Relaxed structures from a DFT study of the coincidence interface of B20 CoSi(001) with O-terminated α-quartz SiO2(0001)

They can include metastable forms and reference structures, such as a clean host or a free molecule. Learned potentials proposed many of the starting structures, and made any amorphous part.

A slab (Co67O84Si102), relaxed in r2SCAN with the first 21 atoms held:
253
Lattice="8.7644 0 0 -4.3822 17.5288 0 0 0 31.2705" pbc="T T F"
Si 2.687 0.534 24.104
Si 7.07 3.038 24.104
Si 2.687 5.542 24.104
Si -1.695 8.046 24.104
Si 2.687 10.55 24.104
Si -1.695 13.054 24.104
Si 2.687 15.558 24.104
O 2.443 2.021 24.743
O 6.825 4.525 24.743
O 2.443 7.029 24.743
O -1.939 9.533 24.743
O 2.443 12.037 24.743
O -1.939 14.541 24.743
O 2.443 17.045 24.743
O 7.586 2.021 25.271
O 3.204 4.525 25.271
O -1.179 7.029 25.271
O 3.204 9.533 25.271
O -1.179 12.037 25.271
O 3.204 14.541 25.271
O -1.179 17.045 25.271
Co 1.677 0.558 6.619
Co 6.054 0.562 6.611
Si 2.489 2.747 6.584
Si 6.869 2.753 6.58
Co 6.063 4.951 6.65
Si 2.498 7.126 6.621
Si 6.878 7.122 6.615
Co 6.063 9.303 6.65
Si -1.894 11.478 6.584
Si 2.488 11.486 6.595
Co -2.707 13.684 6.616
Co 1.674 13.686 6.623
Si -1.901 15.877 6.567
Si 2.474 15.875 6.568
Co 1.686 4.95 6.65
Co 1.684 9.31 6.662
Si 3.87 0.622 7.192
Si 8.25 0.625 7.176
Si -0.503 5.011 7.21
Si 3.878 5.012 7.221
Si -0.506 9.366 7.218
Si 3.876 9.364 7.23
Si 3.869 13.745 7.191
Si -0.512 13.751 7.188
Co 0.335 2.782 7.413
Co 4.716 2.786 7.419
Co 0.337 11.514 7.436
Co 4.717 11.511 7.429
Co 0.324 15.911 7.409
Co 4.707 15.913 7.391
Co 0.344 7.149 7.458
Co 4.723 7.151 7.466
Si 1.694 1.453 8.704
Si 6.076 1.467 8.699
Co 2.583 3.688 8.71
Co 6.965 3.694 8.708
Co -1.79 8.061 8.741
Si 6.082 10.198 8.736
Co -1.793 12.431 8.692
Co 2.567 12.435 8.711
Si -2.687 14.596 8.688
Si 1.68 14.59 8.708
Co -1.813 16.818 8.693
Co 2.557 16.832 8.676
Si 1.716 5.842 8.751
Si 6.089 5.842 8.753
Co 2.591 8.057 8.758
Si 1.712 10.205 8.752
Co 8.207 1.53 9.549
Si 0.334 3.669 9.523
Si 4.721 3.67 9.534
Si 0.326 12.419 9.533
Si 4.695 12.397 9.517
Si -4.065 16.815 9.481
Si 0.31 16.811 9.514
Co 3.826 1.512 9.558
Co -0.542 5.895 9.619
Co 3.841 5.883 9.641
Si 0.345 8.023 9.573
Si 4.722 8.027 9.579
Co -0.539 10.24 9.599
Co 3.849 10.246 9.638
Co 3.812 14.635 9.551
Co -0.561 14.661 9.589
Co 1.654 0.597 10.849
Co 6.015 0.618 10.836
Co -2.731 13.687 10.775
Si 2.536 2.837 10.91
Si 6.923 2.862 10.95
Co 1.633 4.975 10.89
Co 6.056 4.984 10.9
Co 1.667 9.333 10.915
Co 6.063 9.34 10.91
Si -1.853 11.572 10.886
Si 2.545 11.58 10.929
Co 1.65 13.739 10.873
Si 2.503 15.999 10.874
Si 2.552 7.192 11.016
Si 6.93 7.217 10.992
Si -1.891 15.937 10.974
Co 4.709 15.978 11.646
Si 3.889 0.717 11.729
Si 8.254 0.669 11.654
Co 4.785 2.831 11.72
Co 0.403 11.542 11.726
Si 3.971 13.825 11.739
Co 0.39 2.816 11.757
Si -0.499 5.027 11.794
Si 3.971 5.019 11.848
Co 0.376 7.16 11.839
Co 4.792 7.193 11.784
Si -0.448 9.4 11.791
Co 4.753 11.568 11.833
Si -0.547 13.832 11.785
Co 0.345 15.984 11.763
Si 3.949 9.355 11.856
Co 2.563 3.659 12.971
Co -1.777 12.358 12.976
Si 1.72 14.66 12.996
Co 2.519 16.929 13.021
Si 6.055 1.581 13.139
Co 6.933 3.75 13.134
Co 2.472 8.137 13.137
Si 6.134 10.265 13.063
Co 2.637 12.477 13.09
Co -2.706 14.486 13.117
Co -1.804 16.919 13.07
Si 1.718 1.507 13.167
Si 1.711 5.707 13.151
Si 6.116 5.923 13.188
Co -1.763 8.154 13.196
Si 1.739 10.297 13.178
Si -3.997 16.905 13.667
Co 8.22 1.475 13.762
Si 0.387 12.44 13.828
Co 3.881 1.611 13.884
Co 3.848 5.974 13.894
Co -0.437 10.395 13.942
Si 4.88 12.667 13.946
Co 3.822 14.787 13.873
Si 0.297 17.042 13.903
Si 0.362 3.641 14.022
Co -0.421 5.871 14.001
Co -0.366 14.582 14.012
Si 0.29 8.21 14.103
Co 3.938 10.179 14.051
Si 5.088 4.206 14.765
Si -2.224 15.574 14.863
Si 5.748 8.889 14.972
Co 1.624 15.635 14.979
Co 1.494 6.681 15.116
Si 2.613 13.51 15.1
Si 3.253 8.311 15.175
O 4.669 11.797 15.403
Si 2.735 17.498 15.379
O 4.534 2.761 15.533
O 0.177 9.308 15.519
O 0.867 3.405 15.591
O 4.742 7.572 15.773
O -0.009 5.8 15.923
O 0.232 14.867 15.951
O 5.719 5.09 16.063
O 4.208 17.484 16.118
O 6.251 0.948 16.345
O 6.141 9.845 16.273
O -2.561 15.77 16.416
O 2.249 8.092 16.509
O 2.041 13 16.524
Si 0.392 4.439 16.78
Si 5.277 11.144 16.818
Si 5.006 1.833 16.865
Si 5.221 6.351 16.937
Si 0.916 9.007 16.963
Si 0.846 13.965 17.175
Si -3.728 16.604 17.212
O 3.803 0.893 17.384
O -0.755 3.64 17.557
O -2.705 12.294 17.608
O 3.929 5.934 17.731
O 6.312 7.181 17.728
O 1.468 10.294 17.725
O 4.037 10.59 17.65
O 1.557 4.909 17.781
O -0.258 12.994 17.765
O -0.055 8.136 17.862
O 4.041 15.545 17.87
O 5.554 2.793 18.021
O 1.366 0.129 18.158
O 1.476 14.974 18.231
Si 2.845 0.537 18.689
Si 6.964 3.215 18.733
Si 2.71 5.532 18.738
Si -1.404 7.923 18.742
Si 2.772 10.589 18.681
Si -1.598 12.894 18.67
Si 2.815 15.521 18.954
O -1.936 9.342 19.29
O 2.562 12.028 19.348
O -1.956 14.346 19.271
O 2.525 17.023 19.405
O 2.65 1.888 19.497
O 6.661 4.553 19.544
O 2.28 6.897 19.452
O -0.999 16.805 19.53
O 7.528 2.01 19.635
O 3.014 9.393 19.715
O 3.186 4.43 19.78
O -1.342 11.83 19.822
O -1.094 6.938 19.944
O 3.245 14.491 20.087
Si -1.458 15.475 20.384
Si 7.307 0.637 20.503
Si 2.844 7.989 20.534
Si -1.522 10.378 20.513
Si 2.965 3.04 20.591
Si 2.95 12.989 20.625
Si 7.293 5.54 20.672
O 4.278 7.526 21.113
O -0.106 9.942 21.129
O -0.126 14.947 21.117
O 8.669 0.176 21.21
O -0.078 4.971 21.204
O 4.334 12.439 21.207
O 4.348 2.688 21.302
O -2.706 15.789 21.35
O 6.075 0.758 21.513
O 1.712 3.119 21.579
O 6.05 10.47 21.576
O 1.679 13.048 21.596
O 6.131 5.726 21.739
O 1.726 8.135 21.657
Si 0.605 4.025 22.347
Si 4.945 6.649 22.345
Si 0.587 9.069 22.34
Si 5.008 11.471 22.339
Si 0.591 14.05 22.296
Si -3.79 16.639 22.254
Si 4.974 1.611 22.352
O 3.813 0.642 22.887
O -0.575 3.085 22.899
O 3.787 5.681 22.889
O -0.572 8.116 22.91
O 3.815 10.571 22.913
O -0.566 13.136 22.915
O 3.835 15.692 22.889
O 1.356 15.011 23.326
O 1.327 4.956 23.425
O 5.651 7.602 23.42
O 1.303 10.036 23.393
O -3.013 12.418 23.387
O -3.019 17.483 23.37
O 5.695 2.463 23.487

A slab (Co68O84Si103), relaxed in r2SCAN with the first 21 atoms held:
255
Lattice="8.7644 0 0 -4.3822 17.5288 0 0 0 31.2705" pbc="T T F"
Si 1.695 1.97 24.104
Si 6.077 4.474 24.104
Si 1.695 6.979 24.104
Si 6.077 9.483 24.104
Si 1.695 11.987 24.104
Si -2.687 14.491 24.104
Si 1.695 16.995 24.104
O 1.939 0.484 24.743
O 6.322 2.988 24.743
O 1.939 5.492 24.743
O 6.322 7.996 24.743
O 1.939 10.5 24.743
O -2.443 13.004 24.743
O 1.939 15.508 24.743
O 5.561 0.484 25.271
O 1.179 2.988 25.271
O 5.561 5.492 25.271
O 1.179 7.996 25.271
O 5.561 10.5 25.271
O 1.179 13.004 25.271
O -3.204 15.508 25.271
Co 3.843 1.411 6.01
Co 8.229 1.408 6.016
Si 0.274 3.595 5.958
Si 4.652 3.598 5.955
Co -0.528 5.805 6.008
Co 3.849 5.809 5.998
Si 0.282 7.995 5.967
Si 4.659 7.996 5.963
Co -0.527 10.193 6.026
Co 3.852 10.195 6.025
Si 0.281 12.374 5.986
Si 4.663 12.371 5.99
Co -0.536 14.561 6.03
Co 3.848 14.559 6.035
Si -4.108 16.738 5.98
Si 0.272 16.742 5.979
Si 1.659 1.475 6.583
Si 6.038 1.471 6.576
Si 1.665 5.872 6.577
Si 6.046 5.87 6.566
Si 1.666 10.255 6.59
Si 6.05 10.255 6.586
Si -2.72 14.625 6.599
Si 1.658 14.621 6.591
Co 2.5 3.633 6.794
Co 6.885 3.63 6.786
Co -1.871 8.026 6.795
Co 2.506 8.027 6.808
Co -1.872 12.403 6.826
Co 2.509 12.397 6.834
Co -1.882 16.775 6.82
Co 2.503 16.77 6.815
Co 0.371 0.159 8.098
Co 4.748 0.158 8.098
Si -0.513 2.316 8.094
Si 3.86 2.312 8.091
Co 0.375 4.544 8.076
Co 4.747 4.547 8.069
Si -0.5 6.713 8.091
Si 3.87 6.706 8.086
Co 0.392 8.933 8.095
Co 4.758 8.937 8.087
Si -0.496 11.092 8.117
Si 3.877 11.083 8.126
Co 0.386 13.306 8.115
Co 4.762 13.313 8.112
Si -0.516 15.46 8.114
Si 3.872 15.459 8.123
Si 2.496 0.132 8.931
Si 6.876 0.133 8.91
Co 5.994 2.37 8.944
Si 2.503 4.523 8.899
Si 6.884 4.525 8.879
Co 6.004 6.769 8.934
Si -1.873 8.913 8.903
Si 2.518 8.911 8.929
Si -1.874 13.282 8.943
Si 2.505 13.281 8.941
Co 1.615 2.381 8.974
Co 1.622 6.77 8.967
Co -2.747 11.141 8.983
Co 1.624 11.141 8.994
Co -2.759 15.523 9.004
Co 1.609 15.513 8.974
Co 3.791 1.46 10.231
Co 8.194 1.457 10.24
Co -0.561 5.844 10.218
Co 3.797 5.853 10.222
Co -0.547 10.205 10.224
Co -0.559 14.585 10.236
Si 0.308 3.699 10.308
Si 4.68 3.684 10.284
Si 4.701 8.083 10.307
Co 3.821 10.226 10.279
Si 4.713 12.448 10.325
Co 3.817 14.597 10.272
Si -4.076 16.837 10.331
Si 0.352 8.099 10.372
Si 0.319 12.419 10.428
Si 0.28 16.803 10.363
Si 6.069 5.893 11.042
Si 1.669 1.519 11.14
Si 6.047 1.5 11.077
Co 2.555 3.64 11.144
Co 6.935 3.657 11.108
Si 1.683 5.915 11.107
Co -1.796 8.053 11.125
Si 1.651 14.65 11.115
Co 2.539 16.806 11.123
Co 2.576 8.068 11.165
Si 1.671 10.253 11.153
Si 6.132 10.316 11.163
Co -1.808 12.435 11.173
Co 2.578 12.42 11.165
Si -2.627 14.695 11.194
Co -1.841 16.823 11.174
Co 4.728 4.605 12.34
Co 0.308 0.198 12.432
Co 4.716 0.256 12.386
Co 0.312 4.616 12.387
Co 4.747 8.98 12.386
Co 4.764 13.33 12.391
Co 0.398 13.412 12.521
Si 3.886 15.451 12.546
Si -0.498 2.329 12.557
Si -0.489 6.754 12.617
Si 3.873 6.766 12.636
Co 0.42 8.946 12.585
Si 3.86 2.393 12.693
Si 3.882 11.049 12.681
Si 2.539 0.298 13.25
Co 6.062 2.416 13.199
Si 2.552 4.683 13.188
Co 1.7 6.797 13.201
Co 6.056 6.836 13.154
Si -1.892 8.932 13.234
Co 1.626 11.167 13.158
Co 1.65 15.543 13.189
Si 6.819 0.201 13.311
Si 6.834 4.682 13.269
Si 2.63 13.24 13.304
Si -1.845 13.334 13.277
Co 1.65 2.521 13.381
Co -2.638 11.214 13.37
Co -2.742 15.693 13.39
Si 2.572 8.988 13.722
Si -0.426 10.684 13.97
Co -0.612 14.982 14.082
Co -0.768 3.349 14.532
Co 3.495 16.232 14.597
Co 1.422 14.134 14.893
Si 6.057 6.828 15.21
Si 6.092 2.264 15.287
Si 1.552 3.609 15.276
O 3.035 8.93 15.349
Si 5.669 11.899 15.324
Si -2.832 16.563 15.335
O -0.22 10.466 15.591
O 4.324 12.619 15.796
O -0.065 14.899 15.83
O 0.266 4.484 15.892
O 2.887 14.801 15.927
O -4.193 17.266 15.961
O -1.455 6.456 16.112
O 7.378 1.786 16.172
O 4.786 2.233 16.21
O 4.824 7.161 16.151
O 2.733 3.93 16.328
O -1.726 16.837 16.473
O -2.053 12.054 16.55
Si 3.841 8.36 16.663
Si 3.709 13.724 16.85
Si -0.428 5.558 16.968
Si -0.799 11.087 16.981
Si 8.341 0.821 17.06
Si -0.552 15.851 17.068
Si 3.935 3.233 17.175
O 4.815 9.469 17.354
O 0.634 6.576 17.544
O 4.952 14.498 17.546
O 0.771 1.761 17.565
O 0.651 16.77 17.59
O 4.939 4.381 17.665
O 0.353 11.954 17.659
O 2.924 7.67 17.77
O 2.795 12.853 17.849
O -1.408 9.916 17.899
O 7.527 4.711 18.043
O 7.498 0.016 18.137
O -1.258 14.947 18.184
O 3.26 2.332 18.3
Si 5.933 9.495 18.588
Si 1.728 7.04 18.66
Si 1.599 12.128 18.698
Si 6.12 4.415 18.806
Si -2.712 14.505 18.775
Si 1.732 16.967 18.8
Si 1.781 1.975 18.862
O 6.121 8.029 19.216
O 1.985 10.675 19.276
O 6.262 2.939 19.395
O -2.559 13.034 19.363
O 2.014 15.529 19.428
O 2.117 5.699 19.458
O 1.879 0.557 19.559
O 1.172 8.193 19.616
O 1.224 3.214 19.699
O 5.497 10.569 19.69
O -3.206 15.582 19.847
O 5.556 0.491 19.861
O 5.727 5.538 19.854
O 1.155 13.102 19.879
Si 1.521 9.576 20.418
Si 1.529 4.597 20.525
Si 5.875 7.027 20.495
Si -2.964 11.949 20.511
Si 5.816 1.92 20.594
Si 1.481 14.514 20.6
Si -2.96 16.97 20.651
O 0.117 5.077 21.118
O 0.159 10.035 21.132
O 4.439 2.434 21.222
O 4.499 7.44 21.196
O 4.439 12.435 21.205
O 0.096 15.045 21.203
O 4.399 17.433 21.256
O 2.744 9.356 21.429
O -1.627 7.006 21.482
O -1.716 11.806 21.501
O 7.043 1.84 21.614
O 2.68 4.352 21.598
O 2.684 14.37 21.637
O -1.751 16.859 21.682
Si 3.787 3.429 22.349
Si -0.598 6.008 22.275
Si 3.798 8.448 22.284
Si -0.577 10.937 22.288
Si 3.805 13.428 22.343
Si 8.164 0.932 22.367
Si -0.587 15.961 22.372
O 0.587 1.881 22.88
O 4.944 4.376 22.91
O 0.564 6.907 22.91
O 4.947 9.392 22.893
O 0.559 11.9 22.902
O 4.985 14.381 22.876
O 0.577 16.933 22.902
O 7.386 5.069 23.311
O 3.067 2.515 23.436
O 3.028 7.56 23.368
O -1.325 10.013 23.363
O 3.077 12.521 23.437
O 7.457 0.035 23.476
O -1.288 15.015 23.451

A slab (Co69O84Si104), relaxed in r2SCAN with the first 21 atoms held:
257
Lattice="8.7644 0 0 -4.3822 17.5288 0 0 0 31.2705" pbc="T T F"
Si 1.695 1.97 24.104
Si 6.077 4.474 24.104
Si 1.695 6.979 24.104
Si 6.077 9.483 24.104
Si 1.695 11.987 24.104
Si -2.687 14.491 24.104
Si 1.695 16.995 24.104
O 1.939 0.484 24.743
O 6.322 2.988 24.743
O 1.939 5.492 24.743
O 6.322 7.996 24.743
O 1.939 10.5 24.743
O -2.443 13.004 24.743
O 1.939 15.508 24.743
O 5.561 0.484 25.271
O 1.179 2.988 25.271
O 5.561 5.492 25.271
O 1.179 7.996 25.271
O 5.561 10.5 25.271
O 1.179 13.004 25.271
O -3.204 15.508 25.271
Co 3.801 0.393 5.845
Co 8.183 0.393 5.844
Si 0.225 2.577 5.78
Si 4.608 2.576 5.779
Co -0.582 4.785 5.816
Co 3.802 4.786 5.812
Si 0.225 6.976 5.773
Si 4.608 6.979 5.769
Co -0.582 9.186 5.836
Co 3.802 9.188 5.834
Si 0.228 11.368 5.815
Si 4.611 11.371 5.814
Si 0.23 15.73 5.821
Si 4.613 15.731 5.818
Co -0.581 13.557 5.872
Co 3.802 13.559 5.871
Si 1.613 0.456 6.413
Si 5.995 0.456 6.414
Si 1.614 4.848 6.383
Si 5.996 4.85 6.383
Si 1.614 9.246 6.404
Si 5.997 9.249 6.404
Si -2.769 13.62 6.438
Si 1.614 13.618 6.438
Co 2.455 2.613 6.61
Co 6.837 2.613 6.615
Co 2.455 7.01 6.6
Co 6.837 7.01 6.605
Co -1.926 11.4 6.657
Co 2.457 11.397 6.652
Co -1.923 15.761 6.662
Co 2.459 15.761 6.658
Si 3.819 1.302 7.925
Si 8.202 1.302 7.923
Co 0.317 3.53 7.894
Co 4.705 3.53 7.892
Si -0.565 5.683 7.901
Si 3.821 5.688 7.892
Co 0.314 7.915 7.895
Co 4.701 7.918 7.892
Si -0.565 10.072 7.933
Si 3.824 10.077 7.93
Co 0.322 12.302 7.947
Co 4.704 12.302 7.947
Co -4.059 16.677 7.938
Co 0.32 16.678 7.941
Si -0.559 14.452 7.968
Si 3.828 14.451 7.967
Si 2.452 3.509 8.703
Si 6.833 3.507 8.716
Si -1.933 7.896 8.712
Si 2.451 7.89 8.706
Co 1.568 1.36 8.785
Co 5.955 1.36 8.789
Co 1.568 5.74 8.763
Co 5.957 5.746 8.757
Co 1.566 10.129 8.795
Co 5.947 10.136 8.802
Si -1.927 12.286 8.771
Si 2.463 12.272 8.773
Co -2.802 14.515 8.842
Co 1.575 14.505 8.828
Si -1.926 16.657 8.764
Si 2.456 16.652 8.757
Co 3.764 4.832 10.024
Co 3.764 0.451 10.081
Co 8.153 0.451 10.081
Si 0.255 2.688 10.128
Si 4.651 2.685 10.122
Co -0.629 4.818 10.056
Si 0.248 7.042 10.106
Si 4.637 7.049 10.103
Co -0.632 9.194 10.072
Co 3.761 9.2 10.059
Co -0.615 13.604 10.133
Co 3.788 13.595 10.126
Si 0.254 11.429 10.16
Si 4.644 11.447 10.192
Si 0.268 15.831 10.173
Si 4.65 15.834 10.165
Si 1.635 0.532 10.943
Si 6.022 0.505 10.935
Co 2.515 2.661 10.917
Si 1.631 4.879 10.918
Si 6.008 4.898 10.912
Co 2.505 6.985 10.931
Si 1.631 9.231 10.907
Si 6.007 9.258 10.928
Co 6.883 2.665 10.986
Co 6.878 7.011 10.957
Co -1.878 11.416 10.984
Co 2.504 11.38 11.019
Si 1.652 13.621 10.955
Si -2.732 13.66 11.024
Co 2.516 15.796 11.01
Co -1.877 15.784 11.062
Co 0.279 3.597 12.236
Co 4.673 3.615 12.206
Co 0.295 7.913 12.197
Co 4.638 7.934 12.194
Co 0.32 12.307 12.263
Co 4.753 12.357 12.335
Co -4.087 16.751 12.253
Co 0.331 16.752 12.262
Si 8.202 1.305 12.403
Si 3.929 14.547 12.436
Si 3.839 1.401 12.484
Si -0.559 5.749 12.484
Si 3.82 5.729 12.477
Si -0.553 10.051 12.478
Si 3.828 10.068 12.467
Si -0.529 14.555 12.478
Si 2.469 3.584 13.023
Si 2.445 7.926 13.049
Si -1.926 7.985 13.048
Co 6.005 10.078 13.033
Co 1.621 1.474 13.052
Co 6.004 1.458 13.076
Co 1.664 5.791 13.143
Co 5.975 5.875 13.117
Co 1.632 10.083 13.079
Si -1.857 12.155 13.148
Co 1.685 14.51 13.053
Si -1.868 16.905 13.076
Si 6.778 3.74 13.163
Si 2.38 12.184 13.232
Si 2.427 16.753 13.23
Co -2.773 14.833 13.495
Co 8.088 2.437 14.295
Co 3.594 13.509 14.396
Co -0.651 13.604 14.441
Co -2.798 12.784 14.979
Co 1.546 15.327 15.022
Si 5.898 1.865 15.126
Si 1.653 5.057 15.148
Si 5.795 6.583 15.132
Si 1.534 9.862 15.164
Si -3.042 16.212 15.214
O 4.561 7.389 15.791
O 4.354 12.486 15.814
O -0.03 14.829 15.825
O 4.471 17.104 15.756
O 2.868 14.432 15.919
O 7.287 1.65 16.016
O 4.732 2.472 16.022
O 2.844 4.35 15.987
O 0.284 4.865 15.998
O 0.226 10.17 16.018
O -1.387 12.319 16.047
O 2.665 9.204 16.084
O 7.009 6.612 16.196
O -1.879 16.609 16.28
Si 8.275 0.618 16.877
Si 3.763 8.31 16.892
Si 3.828 3.469 16.954
Si -0.6 5.812 17.016
Si -0.653 11.205 16.958
Si 3.746 13.51 16.972
Si -0.658 15.779 16.985
O 0.615 1.592 17.491
O 0.495 16.792 17.499
O 4.858 4.5 17.623
O 0.408 6.889 17.639
O 4.768 9.312 17.61
O 4.932 14.425 17.58
O -1.594 10.244 17.836
O 0.429 12.022 17.809
O 2.979 7.321 17.874
O 3.002 17.361 17.931
O 3.001 2.54 17.951
O 7.447 4.833 18.048
O 2.946 12.672 18.058
O -1.287 14.907 18.163
Si 1.684 1.932 18.693
Si 1.637 6.967 18.724
Si 5.968 9.562 18.688
Si 1.623 16.93 18.692
Si 6.03 4.502 18.776
Si -2.718 14.482 18.798
Si 1.656 12.057 18.853
O 1.859 5.504 19.335
O 6.366 8.132 19.321
O 1.859 15.489 19.343
O 2.014 0.536 19.403
O 6.168 3.024 19.359
O 1.983 10.57 19.355
O -2.55 13.015 19.389
O 5.573 0.527 19.735
O 1.109 3.037 19.699
O 5.642 5.645 19.809
O 1.281 8.095 19.787
O 5.47 10.566 19.828
O -3.192 15.601 19.832
O 1.255 13.033 20.044
Si 5.817 1.935 20.527
Si 1.43 4.432 20.497
Si 5.914 7.088 20.511
Si 1.507 9.527 20.529
Si -2.98 11.975 20.574
Si 1.47 14.528 20.619
Si -2.895 17.026 20.562
O 0.106 10.013 21.145
O 0.091 0.004 21.155
O 4.445 2.375 21.218
O 0.075 4.943 21.184
O 4.519 7.555 21.155
O 4.414 12.509 21.211
O 0.075 15.03 21.217
O 7.062 1.847 21.522
O 2.681 4.277 21.484
O -1.632 6.934 21.534
O 2.692 9.405 21.59
O -1.734 11.845 21.57
O 2.709 14.51 21.63
O -1.719 16.9 21.629
Si 8.17 0.945 22.31
Si 3.79 3.406 22.311
Si -0.582 5.951 22.304
Si 3.8 8.463 22.321
Si -0.593 10.941 22.309
Si 3.779 13.506 22.344
Si -0.599 15.981 22.364
O 0.566 1.889 22.896
O 4.95 4.358 22.884
O 0.59 6.874 22.887
O 4.946 9.415 22.914
O 0.56 11.888 22.907
O 4.978 14.42 22.889
O 0.566 16.935 22.909
O 7.434 0.021 23.386
O 3.053 2.529 23.419
O 7.414 5.052 23.378
O 3.06 7.516 23.377
O -1.319 10.005 23.384
O 3.04 12.583 23.415
O -1.308 15.044 23.442
